Relaxed point defects in PrMgPt (P-62m)

Each is one defect in a periodic cell, named by the atoms that it adds and removes. Nearby atoms may have rearranged, and its site needn't be the most stable one. Unless it was free, the lattice is the bulk crystal's, which may come from another functional.

One interstitial H atom (HMg6Pr6Pt6), relaxed in r2SCAN with the lattice free:
19
Lattice="7.6027 0.0098 0 3.7929 -6.589 0 0 0 -8.2941" pbc="T T T"
Pt 3.801 -6.575 -8.293
Pr 5.367 -3.863 -8.293
Pr 9.171 -2.727 -8.293
H 6.722 -1.516 -8.293
Pr 4.449 -0.002 -8.293
Mg 5.602 -6.583 -6.218
Mg 2.894 -5.02 -6.218
Pt 7.601 -4.392 -6.221
Pt 3.792 -2.193 -6.221
Mg 6.692 -1.569 -6.147
Pt 3.796 -6.585 -4.146
Pr 8.246 -6.562 -4.146
Pr 5.369 -3.86 -4.146
Pr 1.591 -2.72 -4.146
Mg 5.602 -6.583 -2.074
Mg 2.894 -5.02 -2.074
Pt 7.601 -4.392 -2.072
Pt 3.792 -2.193 -2.072
Mg 6.692 -1.569 -2.145
